Relaxed point defects in ScYK2Se4 (P2/m)

Each is one defect in a periodic cell, named by the atoms that it adds and removes. Nearby atoms may have rearranged, and its site needn't be the most stable one. Unless it was free, the lattice is the bulk crystal's, which may come from another functional.

Se in place of one Y atom (K12Sc6Se25Y5, charge -3), loosely relaxed in r2SCAN:
48
Lattice="7.1027 -8.2003 0.0008 2.3662 8.2003 -7.5869 4.7365 8.2003 7.5877" pbc="T T T"
Se 3.41 6.173 -6.057
Se 7.075 4.09 -6.031
K 8.152 -1.826 -3.895
K 4.768 4.256 -3.938
K 8.312 2.029 -3.763
K 8.377 6.032 -3.766
K 4.78 8.234 -3.843
K 4.642 0.256 -3.539
Se 1.674 4.358 -1.753
Se 5.911 -1.997 -1.455
Se 2.131 -0.1 -1.516
Se 9.477 -0.116 -1.488
Se 9.482 4.049 -1.488
Se 6.093 6.134 -1.488
Se 13.048 6.09 -1.49
Se 9.4 8.157 -1.536
Se 6.014 10.214 -1.481
Se 6.281 2.013 -1.367
Se 3.736 3.045 -1.369
Y 3.599 5.697 -0.118
Sc 7.128 -8.138 0.006
Y 3.516 -1.901 0.041
Y 10.676 1.932 0.023
Y 10.66 6.119 0.027
Sc 7.091 8.14 0.046
Y 10.589 10.246 -0.004
Sc 7.082 12.305 0.003
Sc 7.005 -4.198 0.149
Sc 7.092 -0.071 0.133
Sc 7.118 4.045 0.136
Se 8.123 -6.159 1.513
Se 8.306 -2.182 1.546
Se 4.829 8.092 1.515
Se 11.806 8.238 1.536
Se 8.182 10.259 1.518
Se 8.34 1.999 1.631
Se 11.922 4.061 1.574
Se 8.3 6.202 1.582
Se 4.918 -0.113 1.654
Se 5.039 4.151 1.728
K 2.473 3.968 3.721
K 9.52 -0.107 3.794
K 5.956 1.995 3.796
K 5.953 6.17 3.848
K 5.937 10.186 3.846
K 9.496 4.142 3.855
Se 10.615 2.006 6.078
Se 7.01 4.103 6.082

Se in place of one Y atom (K12Sc6Se25Y5, charge -2, atomic moments summing to 0.7 μB), relaxed in r2SCAN:
48
Lattice="7.1027 -8.2003 0.0008 2.3662 8.2003 -7.5869 4.7365 8.2003 7.5877" pbc="T T T"
Se 3.443 6.149 -6.052
Se 7.058 4.094 -6.006
K 8.194 -1.883 -3.884
K 4.787 8.233 -3.869
K 8.318 2.04 -3.798
K 4.703 4.136 -3.788
K 8.356 6.065 -3.784
K 4.683 0.091 -3.645
Se 1.811 4.288 -1.71
Se 5.952 -2.056 -1.464
Se 2.185 -0.062 -1.547
Se 9.453 -0.069 -1.517
Se 6.239 2.015 -1.451
Se 9.471 4.067 -1.515
Se 13.059 6.095 -1.49
Se 6.075 6.151 -1.517
Se 9.396 8.17 -1.531
Se 6.012 10.219 -1.48
Se 3.778 3.081 -0.906
Y 3.609 5.91 -0.081
Y 3.523 -1.914 0.024
Sc 0.056 0.055 -0.005
Y 10.669 1.969 0.009
Y 10.667 6.129 0.022
Sc 7.106 8.159 0.024
Y 10.588 10.245 0.018
Sc 7.093 12.308 0.008
Sc 6.982 -4.207 0.148
Sc 7.08 -0.087 0.119
Sc 7.152 4.065 0.058
Se 8.121 -6.157 1.502
Se 8.293 -2.158 1.534
Se 4.811 8.111 1.512
Se 11.833 8.219 1.538
Se 8.175 10.24 1.543
Se 4.916 -0.089 1.607
Se 8.304 2.011 1.577
Se 11.913 4.068 1.57
Se 8.271 6.169 1.551
Se 5.016 4.157 1.669
K 2.446 3.985 3.729
K 9.492 -0.082 3.801
K 5.944 1.995 3.79
K 9.467 4.116 3.84
K 5.866 10.168 3.819
K 5.939 6.161 3.852
Se 10.622 2.018 6.092
Se 7.01 4.095 6.078

Se in place of one Sc atom (K12Sc5Se25Y6, charge -3), loosely relaxed in r2SCAN:
48
Lattice="7.1027 -8.2003 0.0008 2.3662 8.2003 -7.5869 4.7365 8.2003 7.5877" pbc="T T T"
Se 7.253 4.042 -6.008
Se 3.602 5.876 -5.949
K 4.665 8.146 -3.899
K 8.32 -2.122 -3.795
K 8.331 1.951 -3.834
K 4.811 3.917 -3.79
K 8.301 6.091 -3.785
K 4.753 12.28 -3.78
K 4.679 -0.006 -3.738
Se 5.978 6.126 -1.558
Se 9.375 8.142 -1.572
Se 2.535 -0.035 -1.54
Se 9.426 -0.016 -1.529
Se 6.033 2.049 -1.463
Se 2.401 4.107 -1.522
Se 9.395 4.077 -1.529
Se 5.969 10.172 -1.528
Se 5.915 14.01 -1.499
Se 6.057 -1.99 -1.424
Y 10.96 10.057 -0.07
Y 3.519 -2.086 0.032
Sc 7.103 0.009 0.001
Y 3.516 1.993 0.033
Y 10.68 2.055 -0.004
Sc 7.105 4.118 -0.023
Y 3.612 6.139 -0.001
Y 10.745 6.169 0.047
Sc 7.133 8.232 -0.027
Sc 7.196 12.272 0.089
Sc 7.233 -4.037 0.161
Se 8.145 6.17 1.433
Se 8.285 -1.965 1.542
Se 8.224 2.095 1.5
Se 4.814 8.196 1.544
Se 8.269 10.145 1.462
Se 4.849 -0.018 1.605
Se 1.217 2.229 1.586
Se 11.894 4.02 1.608
Se 4.86 4.12 1.564
Se 11.667 8.084 1.812
K 9.308 4.352 3.616
K 9.362 0.051 3.66
K 5.911 2.063 3.823
K 5.849 6.245 3.946
K 5.939 10.161 3.888
Se 10.703 2.858 5.838
Se 7.07 4.023 6.074
Se 10.868 0.462 6.252

Se in place of one Sc atom (K12Sc5Se25Y6, charge -2, atomic moments summing to 0.7 μB), relaxed in r2SCAN:
48
Lattice="7.1027 -8.2003 0.0008 2.3662 8.2003 -7.5869 4.7365 8.2003 7.5877" pbc="T T T"
Se 7.228 4.052 -6.051
Se 3.592 5.894 -5.982
K 4.677 8.164 -3.9
K 8.339 -2.091 -3.802
K 8.339 1.986 -3.839
K 4.822 3.964 -3.784
K 8.283 6.096 -3.812
K 4.717 -0.016 -3.731
Se 2.495 -0.022 -1.6
Se 9.362 8.156 -1.59
Se 9.427 -0.006 -1.531
Se 6.037 2.049 -1.475
Se 2.381 4.132 -1.529
Se 9.391 4.076 -1.539
Se 5.986 6.134 -1.542
Se 5.978 10.194 -1.515
Se 5.913 14.04 -1.542
Se 6.056 -2.023 -1.449
Y 10.791 10.129 -0.051
Y 3.513 -2.06 0.004
Sc 7.11 0.01 0
Y 3.506 1.999 0.003
Y 10.676 2.054 0
Sc 7.104 4.099 -0.009
Y 3.611 6.152 0.005
Y 10.685 6.151 0.003
Sc 7.108 8.207 -0.035
Sc 7.234 -4.018 0.147
Sc 7.2 12.269 0.094
Se 8.176 6.16 1.449
Se 8.236 2.075 1.517
Se 4.854 4.111 1.544
Se 8.267 10.152 1.464
Se 8.312 -5.959 1.56
Se 8.291 -1.947 1.556
Se 4.834 -0.016 1.566
Se 11.899 4.06 1.581
Se 4.827 8.209 1.56
Se 11.685 8.117 1.752
K 9.367 4.299 3.665
K 9.471 0.066 3.783
K 5.9 2.052 3.792
K 2.384 4.078 3.777
K 6.007 10.221 3.831
K 5.908 6.189 3.873
Se 10.722 2.635 5.887
Se 7.053 4.037 6.049
Se 10.816 0.321 6.683

K in place of one Se atom (K13Sc6Se23Y6, charge +1), loosely relaxed in r2SCAN:
48
Lattice="7.1027 -8.2003 0.0008 2.3662 8.2003 -7.5869 4.7365 8.2003 7.5877" pbc="T T T"
Se 7.277 4.114 -6.052
Se 3.452 6.215 -6.098
K 10.214 1.635 -6.024
K 8.305 -2.065 -3.787
K 4.733 4.169 -3.817
K 8.346 6.174 -3.772
K 8.18 2.101 -3.641
K 4.921 8.037 -3.592
Se 5.881 14.114 -1.657
Se 5.919 -1.885 -1.57
Se 9.441 0.004 -1.572
Se 6.073 2.104 -1.519
Se 2.294 4.078 -1.453
Se 9.426 4.094 -1.532
Se 9.444 8.21 -1.515
Se 6.022 10.219 -1.493
Se 2.235 0.096 -1.391
Se 6.05 6.126 -1.439
Sc 6.907 15.979 -0.343
Sc 7.027 -3.764 -0.194
Y 3.821 2.113 -0.087
Y 3.531 -2.023 0.047
Sc 7.161 0.043 0.044
Y 10.69 2.049 0.025
Y 10.621 6.122 0.035
Y 3.598 6.179 0.039
Sc 7.142 8.215 0.024
Y 10.69 10.269 0.017
Sc 7.119 12.21 0.02
Sc 7.18 4.145 0.061
Se 8.238 -1.991 1.495
Se 8.265 2.062 1.538
Se 12.009 8.192 1.506
Se 8.277 10.263 1.54
Se 4.781 0.054 1.565
Se 4.843 4.117 1.563
Se 11.936 4.097 1.563
Se 8.262 6.154 1.571
Se 4.846 8.211 1.576
K 2.377 4.092 3.744
K 9.482 0.036 3.784
K 5.949 2.077 3.817
K 9.498 4.075 3.817
K 5.982 6.166 3.805
K 9.455 8.246 3.75
K 5.943 10.269 3.81
Se 7.066 4.121 6.069
Se 10.848 2.049 6.215

K in place of one Se atom (K13Sc6Se23Y6, charge +3), loosely relaxed in r2SCAN:
48
Lattice="7.1027 -8.2003 0.0008 2.3662 8.2003 -7.5869 4.7365 8.2003 7.5877" pbc="T T T"
Se 7.302 4.128 -6.077
Se 3.413 6.242 -6.087
K 8.28 -2.095 -3.78
K 4.72 4.141 -3.833
K 8.306 6.194 -3.759
K 8.256 2.038 -3.718
K 4.781 12.311 -3.743
K 4.887 8.008 -3.598
Se 5.842 -1.808 -1.631
Se 6.161 2.078 -1.593
Se 5.895 14.17 -1.629
Se 9.424 -0.03 -1.544
Se 9.425 4.081 -1.547
Se 9.425 8.198 -1.497
Se 6.005 10.208 -1.507
Se 2.204 0.122 -1.366
Se 2.215 4.01 -1.365
Se 6.015 6.079 -1.442
Sc 6.873 -3.674 -0.315
Sc 13.989 7.813 -0.29
Y 3.937 2.066 -0.216
Sc 7.199 0.062 0.034
Y 10.692 2.029 0.023
Sc 7.197 4.134 0.038
Y 3.577 6.134 0.044
Y 10.609 6.113 0.031
Sc 7.115 8.179 0.019
Y 10.668 10.263 -0.005
Sc 7.099 12.185 0.017
Y 3.466 -1.99 0.054
K 8.04 -6.162 1.375
Se 8.155 -2.095 1.459
Se 8.243 2.036 1.516
Se 11.929 4.088 1.545
Se 8.231 6.132 1.535
Se 12.044 8.214 1.509
Se 8.233 10.265 1.511
Se 4.759 0.083 1.551
Se 4.775 4.033 1.559
Se 4.826 8.174 1.562
K 9.426 8.263 3.681
K 9.456 0.012 3.779
K 5.973 2.061 3.834
K 9.463 4.068 3.79
K 5.969 6.152 3.803
K 5.909 10.247 3.793
Se 7.043 4.134 6.096
Se 10.826 2.07 6.219

K in place of one Se atom (K13Sc6Se23Y6, charge +2, atomic moments summing to 0.6 μB), loosely relaxed in r2SCAN:
48
Lattice="7.1027 -8.2003 0.0008 2.3662 8.2003 -7.5869 4.7365 8.2003 7.5877" pbc="T T T"
Se 3.442 6.239 -6.111
Se 7.335 4.096 -6.04
K 10.02 1.511 -5.806
K 8.291 -2.075 -3.788
K 4.707 0.054 -3.81
K 4.738 4.173 -3.808
K 8.355 6.197 -3.774
K 8.061 2.103 -3.585
K 4.945 8.025 -3.605
Se 5.895 14.115 -1.679
Se 5.935 -1.887 -1.568
Se 9.429 0.026 -1.582
Se 9.422 4.089 -1.557
Se 6.01 2.102 -1.483
Se 2.322 4.126 -1.511
Se 9.45 8.217 -1.509
Se 6.031 10.226 -1.503
Se 2.247 0.09 -1.398
Se 6.062 6.127 -1.45
Sc 7.087 -3.767 -0.19
Sc 7.155 0.066 0.028
Y 3.735 2.147 -0.044
Y 10.696 2.055 0.005
Sc 7.162 4.137 0.049
Y 10.605 6.104 0.015
Y 3.606 6.193 0.019
Sc 7.147 8.2 0.025
Y 10.711 10.26 0.009
Sc 7.133 12.175 0.024
Y 3.557 -2.008 0.05
Se 8.235 -1.982 1.475
Se 8.251 2.062 1.501
Se 11.957 4.102 1.534
Se 8.259 6.164 1.543
Se 12.018 8.164 1.497
Se 8.281 10.266 1.534
Se 4.785 0.065 1.568
Se 4.86 4.141 1.566
Se 4.858 8.219 1.556
K 2.388 4.086 3.719
K 9.49 0.046 3.776
K 5.976 2.081 3.82
K 9.52 4.07 3.819
K 6.01 6.175 3.808
K 5.956 10.268 3.807
Se 7.077 4.126 6.103
Se 10.889 2.03 6.236
Sc 4.549 7.768 7.206

K in place of one Y atom (K13Sc6Se24Y5, charge -2), relaxed in r2SCAN:
48
Lattice="7.1027 -8.2003 0.0008 2.3662 8.2003 -7.5869 4.7365 8.2003 7.5877" pbc="T T T"
Se 7.12 4.094 -6.062
Se 3.457 6.144 -6.068
K 4.76 8.217 -3.855
K 8.239 -1.944 -3.811
K 8.287 2.053 -3.794
K 8.335 6.049 -3.776
K 4.703 0.063 -3.724
K 4.714 4.087 -3.734
Se 2.167 -0.135 -1.598
Se 2.171 4.26 -1.636
Se 9.394 8.196 -1.559
Se 5.946 -2.013 -1.508
Se 9.458 0.01 -1.528
Se 6.18 2.057 -1.529
Se 9.456 4.1 -1.532
Se 13.056 6.112 -1.511
Se 6.016 6.159 -1.517
Se 6.004 10.245 -1.507
Sc 7.132 -4.112 -0.012
Y 3.545 -1.994 0.014
Sc 0.024 0.028 -0.015
Sc 7.08 0.021 0.011
Y 10.668 2.045 0.003
K 3.553 2.051 -0.002
Sc 7.088 4.076 0.014
Y 3.558 6.098 -0.014
Y 10.655 6.15 0
Sc 7.113 8.189 0.007
Y 10.64 10.261 -0.002
Sc 7.101 12.316 -0.007
Se 8.028 -6.155 1.528
Se 8.261 -2.084 1.51
Se 8.263 2.052 1.542
Se 8.254 6.19 1.514
Se 4.828 8.219 1.535
Se 11.858 8.205 1.528
Se 8.204 10.257 1.51
Se 4.938 -0.158 1.633
Se 11.922 4.108 1.559
Se 4.943 4.237 1.595
K 2.404 4.038 3.721
K 9.482 -0.034 3.784
K 5.915 2.04 3.75
K 9.467 4.136 3.803
K 5.922 6.152 3.793
K 5.929 10.262 3.838
Se 7.018 4.086 6.049
Se 10.682 2.05 6.05

K in place of one Sc atom (K13Sc5Se24Y6, charge -2), relaxed in r2SCAN:
48
Lattice="7.1027 -8.2003 0.0008 2.3662 8.2003 -7.5869 4.7365 8.2003 7.5877" pbc="T T T"
Se 7.212 4.095 -6.04
Se 3.617 5.861 -5.95
K 4.703 8.165 -3.857
K 8.297 -2.048 -3.837
K 4.735 -0.002 -3.794
K 8.314 2.006 -3.847
K 4.797 3.951 -3.758
K 8.301 6.13 -3.799
Se 2.566 0.006 -1.653
Se 2.334 4.122 -1.566
Se 9.393 8.191 -1.564
Se 5.859 14.102 -1.591
Se 6.041 -2.001 -1.469
Se 9.414 -0.001 -1.55
Se 6.042 2.052 -1.473
Se 9.366 4.073 -1.542
Se 5.975 6.134 -1.532
Se 5.961 10.178 -1.519
Sc 7.111 -4.109 -0.011
Y 3.54 -2.05 -0.001
K 0.003 -0.002 -0.001
Sc 7.119 0.001 0.019
Y 3.546 2.047 -0.004
Y 10.652 2.052 0
Sc 7.105 4.098 -0.001
Y 3.558 6.147 0
Y 10.664 6.145 0.003
Sc 7.09 8.197 -0.02
Y 10.67 10.249 -0.002
Sc 7.101 12.305 0.01
Se 8.248 -1.982 1.517
Se 8.235 2.062 1.531
Se 4.842 4.123 1.539
Se 8.168 6.146 1.471
Se 4.796 8.198 1.549
Se 8.17 10.197 1.468
Se 4.818 0.005 1.565
Se 1.249 2.296 1.59
Se 11.879 4.075 1.567
Se 11.643 8.193 1.651
K 5.909 2.068 3.799
K 2.371 4.099 3.793
K 9.413 4.245 3.757
K 5.896 6.191 3.846
K 5.914 10.244 3.836
K 9.508 0.032 3.857
Se 10.593 2.335 5.95
Se 6.999 4.102 6.039

Y in place of one Se atom (K12Sc6Se23Y7, charge +1), loosely relaxed in r2SCAN:
48
Lattice="7.1027 -8.2003 0.0008 2.3662 8.2003 -7.5869 4.7365 8.2003 7.5877" pbc="T T T"
Se 7.4 3.993 -6.083
Se 3.66 5.741 -5.828
K 4.765 0.109 -3.871
K 8.333 6.119 -3.753
K 4.741 8.131 -3.775
K 8.303 -2.101 -3.725
K 8.316 2.009 -3.652
K 4.845 3.967 -3.638
Se 5.857 14.002 -1.707
Se 5.861 -1.702 -1.579
Se 9.438 8.207 -1.568
Se 9.422 -0.023 -1.497
Se 9.395 4.088 -1.521
Se 6 6.139 -1.485
Se 5.972 10.16 -1.527
Se 6.028 2.09 -1.444
Se 2.244 3.988 -1.324
Se 2.082 0.104 -1.165
Sc 7.087 -3.443 -0.116
Y 10.641 6.131 -0.061
Y 10.652 10.304 -0.115
Y 10.671 2.052 0.032
Sc 7.143 4.15 0.04
Sc 7.124 8.195 -0.029
Sc 7.083 12.06 -0.012
Y 3.607 -2.05 0.126
Sc 7.158 0.145 0.083
Y 3.62 6.181 0.078
Sc 7.118 15.33 0.068
Y 3.768 2.086 0.194
Y 7.253 -6.359 0.345
Se 12.165 8.26 1.385
Se 11.932 4.137 1.541
Se 8.254 6.226 1.484
Se 8.288 10.182 1.492
Se 8.288 -1.829 1.587
Se 8.264 2.133 1.552
Se 4.9 4.185 1.645
Se 4.864 8.233 1.57
Se 4.868 -0.024 1.661
K 9.358 -4.257 3.621
K 9.365 4.326 3.689
K 9.555 0.081 3.849
K 5.957 2.095 3.844
K 5.966 6.264 3.844
K 5.962 10.287 3.804
Se 10.554 2.47 5.775
Se 7.013 4.204 6.083

Y in place of one Se atom (K12Sc6Se23Y7, charge +3, atomic moments summing to 1.2 μB), loosely relaxed in r2SCAN:
48
Lattice="7.1027 -8.2003 0.0008 2.3662 8.2003 -7.5869 4.7365 8.2003 7.5877" pbc="T T T"
Se 7.472 3.996 -6.102
Se 3.602 5.762 -5.853
K 4.818 0.121 -3.942
K 4.742 8.108 -3.753
K 8.285 -2.123 -3.719
K 8.323 6.137 -3.728
K 8.297 2.007 -3.623
K 4.812 3.982 -3.643
Se 5.89 13.976 -1.695
Se 5.803 -1.643 -1.594
Se 9.415 -0.037 -1.499
Se 9.403 4.07 -1.528
Se 5.976 6.115 -1.481
Se 9.458 8.189 -1.547
Se 5.974 10.128 -1.54
Se 6.011 2.107 -1.438
Se 2.171 3.955 -1.208
Se 2.041 0.128 -1.1
Sc 7.02 -3.33 -0.186
Y 10.646 10.297 -0.152
Y 10.628 6.086 -0.071
Y 10.676 2.034 0.036
Sc 7.116 8.151 -0.033
Sc 7.078 11.977 -0.027
Sc 7.103 15.324 0.025
Y 3.562 -2.042 0.142
Sc 7.196 0.204 0.097
Sc 7.165 4.175 0.05
Y 3.615 6.192 0.104
Y 3.801 2.084 0.193
Y 7.295 -6.272 0.343
Se 12.264 8.299 1.359
Se 11.95 4.118 1.531
Se 8.27 6.226 1.481
Se 8.294 10.174 1.472
Se 8.238 -1.85 1.565
Se 8.265 2.139 1.554
Se 4.871 8.226 1.573
Se 4.854 -0.012 1.661
Se 4.892 4.165 1.651
K 9.361 -4.253 3.639
K 9.37 4.318 3.679
K 9.557 0.067 3.841
K 5.996 6.258 3.833
K 5.975 10.273 3.799
K 5.989 2.088 3.859
Se 10.58 2.473 5.787
Se 7.02 4.208 6.1

Y in place of one Se atom (K12Sc6Se23Y7, charge +5), loosely relaxed in r2SCAN:
48
Lattice="7.1027 -8.2003 0.0008 2.3662 8.2003 -7.5869 4.7365 8.2003 7.5877" pbc="T T T"
Se 7.631 3.938 -6.19
Se 3.652 5.697 -5.77
K 11.751 3.976 -3.905
K 8.282 -2.156 -3.679
K 4.897 3.922 -3.665
K 8.279 6.127 -3.721
K 4.76 8.017 -3.679
K 8.325 1.96 -3.629
Se 5.92 13.94 -1.691
Se 5.744 -1.556 -1.6
Se 9.397 4.048 -1.553
Se 9.432 8.164 -1.577
Se 5.962 10.108 -1.578
Se 9.397 -0.067 -1.466
Se 6.073 2.103 -1.475
Se 5.952 6.077 -1.464
Se 2.008 3.874 -0.99
Se 1.916 0.165 -0.908
Y 10.537 10.274 -0.209
Sc 7.042 -3.026 -0.102
Y 10.61 6.063 -0.121
Sc 7.109 8.138 -0.052
Y 10.697 2.039 0.039
Sc 7.065 11.903 -0.05
Y 7.1 -6.186 0.068
Sc 7.243 0.308 0.141
Y 3.941 2.069 0.12
Sc 7.181 4.186 0.056
Sc 7.074 15.148 0.129
Y 3.554 -2.048 0.175
Y 3.65 6.218 0.158
Se 12.353 8.361 1.302
Se 8.269 6.232 1.449
Se 11.98 4.159 1.506
Se 8.291 10.154 1.476
Se 8.301 2.19 1.574
Se 4.892 8.236 1.579
Se 8.261 -1.738 1.655
Se 4.826 0.01 1.674
Se 4.861 4.13 1.657
K 9.648 8.31 3.541
K 9.374 4.414 3.661
K 9.576 -0.017 3.849
K 6.015 6.278 3.831
K 5.973 10.298 3.772
K 6.028 2.102 3.859
Se 10.399 2.373 5.595
Se 7.013 4.257 6.118

Y in place of one Se atom (K12Sc6Se23Y7, charge -1), loosely relaxed in r2SCAN:
48
Lattice="7.1027 -8.2003 0.0008 2.3662 8.2003 -7.5869 4.7365 8.2003 7.5877" pbc="T T T"
Y 9.375 1.999 -6.147
Se 7.337 4.075 -6.094
Se 3.532 6.086 -6.122
K 4.689 12.205 -3.858
K 8.37 -2.014 -3.825
K 4.788 4.137 -3.808
K 8.362 6.136 -3.789
K 4.792 8.133 -3.76
K 8.038 2.044 -3.374
Se 5.944 -1.824 -1.65
Se 5.897 14.102 -1.665
Se 2.37 -0.007 -1.577
Se 2.399 4.141 -1.58
Se 9.45 8.196 -1.557
Se 9.454 0.017 -1.529
Se 9.401 4.095 -1.508
Se 6.04 6.15 -1.495
Se 6.007 10.189 -1.499
Se 5.867 2.1 -1.38
Sc 7.171 -3.685 -0.281
Y 3.614 -2.071 -0.026
Y 10.693 2.072 0.034
Y 10.685 6.14 -0.007
Y 3.616 6.177 0.018
Sc 7.149 8.197 0.014
Y 10.658 10.242 -0.02
Sc 7.122 12.212 -0.027
Sc 7.1 0.08 0.051
Y 3.481 2.053 0.11
Sc 7.125 4.138 0.071
Se 8.267 -1.974 1.496
Se 8.269 6.159 1.538
Se 12.042 8.197 1.489
Se 8.269 10.253 1.515
Se 4.8 -0.026 1.593
Se 8.25 2.071 1.555
Se 4.798 4.123 1.589
Se 11.95 4.107 1.582
Se 4.852 8.22 1.575
K 9.457 8.263 3.727
K 9.525 0.016 3.814
K 5.911 2.052 3.797
K 9.529 4.103 3.81
K 5.971 6.129 3.78
K 5.963 10.27 3.819
Se 7.094 4.083 6.011
Se 10.888 2.054 6.237
Sc 4.776 7.76 7.266

Y in place of one Se atom (K12Sc6Se23Y7, charge +2, atomic moments summing to 0.5 μB), loosely relaxed in r2SCAN:
48
Lattice="7.1027 -8.2003 0.0008 2.3662 8.2003 -7.5869 4.7365 8.2003 7.5877" pbc="T T T"
Se 7.43 3.993 -6.088
Se 3.63 5.769 -5.827
K 4.76 8.115 -3.76
K 8.289 -2.115 -3.72
K 4.834 3.97 -3.652
K 8.331 6.129 -3.742
K 8.317 2.005 -3.649
Se 5.87 14.004 -1.704
Se 5.829 -1.663 -1.584
Se 9.43 -0.028 -1.502
Se 9.402 4.078 -1.526
Se 5.986 6.118 -1.486
Se 9.432 8.2 -1.549
Se 5.974 10.148 -1.535
Se 6.031 2.095 -1.443
Se 2.207 3.964 -1.254
Se 2.078 0.115 -1.125
Sc 7.038 -3.404 -0.165
Y 10.649 6.123 -0.063
Y 10.657 10.301 -0.123
Y 10.679 2.049 0.036
Sc 7.168 4.171 0.046
Sc 7.11 8.171 -0.031
Sc 7.073 12.033 -0.019
Y 3.582 -2.045 0.136
Sc 7.192 0.164 0.089
Y 3.616 6.176 0.089
Sc 7.115 15.352 0.055
Y 3.786 2.071 0.173
Y 7.292 -6.312 0.344
Se 12.197 8.281 1.37
Se 8.267 2.131 1.548
Se 11.939 4.127 1.541
Se 8.258 6.227 1.477
Se 8.271 10.182 1.473
Se 8.261 -1.863 1.569
Se 4.893 4.16 1.639
Se 4.857 8.226 1.569
Se 4.873 -0.004 1.662
K 9.372 -4.256 3.636
K 9.364 4.326 3.684
K 9.516 8.311 3.675
K 9.544 0.066 3.849
K 5.975 6.263 3.84
K 5.956 10.276 3.809
K 5.985 2.101 3.857
Se 10.554 2.462 5.779
Se 7.006 4.212 6.104

Y in place of one Se atom (K12Sc6Se23Y7, charge +4, atomic moments summing to 0.7 μB), loosely relaxed in r2SCAN:
48
Lattice="7.1027 -8.2003 0.0008 2.3662 8.2003 -7.5869 4.7365 8.2003 7.5877" pbc="T T T"
Se 7.521 3.959 -6.139
Se 3.609 5.773 -5.813
K 8.274 -2.144 -3.696
K 4.871 3.952 -3.69
K 8.302 6.134 -3.727
K 4.794 8.024 -3.673
K 8.336 1.987 -3.638
Se 5.909 13.997 -1.664
Se 5.778 -1.605 -1.592
Se 5.973 10.134 -1.556
Se 9.423 -0.059 -1.485
Se 6.103 2.109 -1.491
Se 9.417 4.066 -1.54
Se 5.97 6.079 -1.466
Se 9.425 8.171 -1.548
Se 2.096 3.888 -1.08
Se 2.023 0.165 -1.003
Y 10.574 10.286 -0.169
Sc 7.014 -3.213 -0.138
Y 10.623 6.087 -0.074
Y 10.697 2.039 0.041
Sc 7.105 8.149 -0.037
Sc 7.068 11.978 -0.022
Y 7.147 -6.206 0.122
Sc 7.234 0.229 0.109
Y 3.945 2.062 0.065
Sc 7.199 4.181 0.054
Y 3.633 6.184 0.13
Sc 7.087 15.329 0.078
Y 3.554 -2.041 0.159
Se 12.264 8.34 1.362
Se 11.952 4.133 1.534
Se 8.258 6.228 1.472
Se 8.267 10.169 1.481
Se 8.25 -1.821 1.605
Se 8.285 2.151 1.556
Se 4.872 4.116 1.643
Se 4.871 8.215 1.577
Se 4.834 0.024 1.669
K 9.589 8.311 3.596
K 2.319 4.001 3.707
K 9.359 4.365 3.673
K 9.529 0.004 3.83
K 5.998 6.266 3.843
K 5.954 10.274 3.79
K 6.026 2.097 3.868
Se 10.436 2.364 5.653
Se 7.006 4.242 6.119

Y in place of one K atom (K11Sc6Se24Y7, charge +2), loosely relaxed in r2SCAN:
48
Lattice="7.1027 -8.2003 0.0008 2.3662 8.2003 -7.5869 4.7365 8.2003 7.5877" pbc="T T T"
Sc 9.466 -0.006 -7.488
Se 3.463 6.142 -6.027
Se 7.201 0.085 -5.79
Se 7.229 4.019 -5.765
K 8.223 -2.205 -3.781
Y 8.281 2.054 -3.787
K 4.612 4.124 -3.779
K 8.357 6.307 -3.81
K 4.865 8.177 -3.812
Se 9.35 0.089 -1.826
Se 9.379 4.017 -1.798
Se 6.067 2.028 -1.745
Se 6.015 6.16 -1.566
Se 2.242 4.043 -1.486
Se 9.464 8.232 -1.484
Se 6.039 10.275 -1.542
Se 5.941 -2.12 -1.439
Se 2.258 0 -1.439
Se 13.099 6.213 -1.427
Sc 7.11 -0.014 -0.073
Y 10.683 2.04 -0.1
Sc 7.112 4.109 -0.102
Y 3.586 6.14 -0.084
Y 3.543 2.049 0.007
Y 10.657 6.149 -0.003
Sc 7.105 8.218 -0.031
Sc 7.109 12.286 0.027
Sc 7.096 -4.078 0.069
Y 3.528 -2.038 0.082
Y 10.636 10.268 0.102
Se 8.272 -1.974 1.431
Se 8.224 2.053 1.355
Se 4.852 4.099 1.435
Se 8.217 6.09 1.424
Se 4.866 0.06 1.483
Se 11.854 4.072 1.484
Se 4.78 8.191 1.457
Se 8.173 10.227 1.538
Se 8.153 -6.124 1.735
K 9.497 0.061 3.785
K 5.997 2.096 3.775
K 9.452 4.042 3.798
K 2.507 4.209 3.776
K 5.923 6.152 3.791
K 9.338 8.096 3.808
K 5.85 10.206 3.81
Se 7.067 4.114 6.126
Se 10.725 2.049 6.227

Y in place of one K atom (K11Sc6Se24Y7, charge +1, atomic moments summing to 0.6 μB), relaxed in r2SCAN:
48
Lattice="7.1027 -8.2003 0.0008 2.3662 8.2003 -7.5869 4.7365 8.2003 7.5877" pbc="T T T"
Sc 9.475 0 -7.474
Se 3.47 6.14 -6.028
Se 7.187 0.085 -5.794
Se 7.205 4.016 -5.773
K 8.229 -2.186 -3.779
Y 8.287 2.052 -3.789
K 4.621 4.121 -3.776
K 8.351 6.291 -3.812
K 4.854 8.182 -3.815
Se 9.375 0.086 -1.816
Se 9.393 4.02 -1.795
Se 6.053 2.039 -1.738
Se 6.006 6.163 -1.563
Se 5.946 -2.11 -1.452
Se 2.268 -0.002 -1.459
Se 2.252 4.052 -1.511
Se 9.463 8.23 -1.493
Se 6.038 10.275 -1.538
Se 13.097 6.204 -1.429
Sc 7.103 -0.005 -0.103
Y 10.67 2.039 -0.098
Sc 7.104 4.102 -0.116
Y 3.567 6.138 -0.084
Y 3.548 2.051 0.002
Y 10.657 6.152 -0.001
Sc 7.103 8.213 -0.027
Sc 7.112 12.291 0.023
Sc 7.109 -4.09 0.099
Y 3.543 -2.036 0.081
Y 10.645 10.266 0.096
Se 8.266 -1.986 1.448
Se 8.221 2.054 1.363
Se 8.217 6.099 1.427
Se 4.858 0.051 1.507
Se 4.841 4.104 1.455
Se 11.854 4.073 1.491
Se 4.774 8.191 1.464
Se 8.174 10.228 1.535
Se 8.161 -6.136 1.732
K 9.495 0.055 3.784
K 5.993 2.094 3.771
K 9.455 4.048 3.8
K 2.498 4.201 3.772
K 5.924 6.152 3.792
K 9.347 8.103 3.812
K 5.854 10.209 3.814
Se 7.074 4.113 6.119
Se 10.727 2.049 6.222
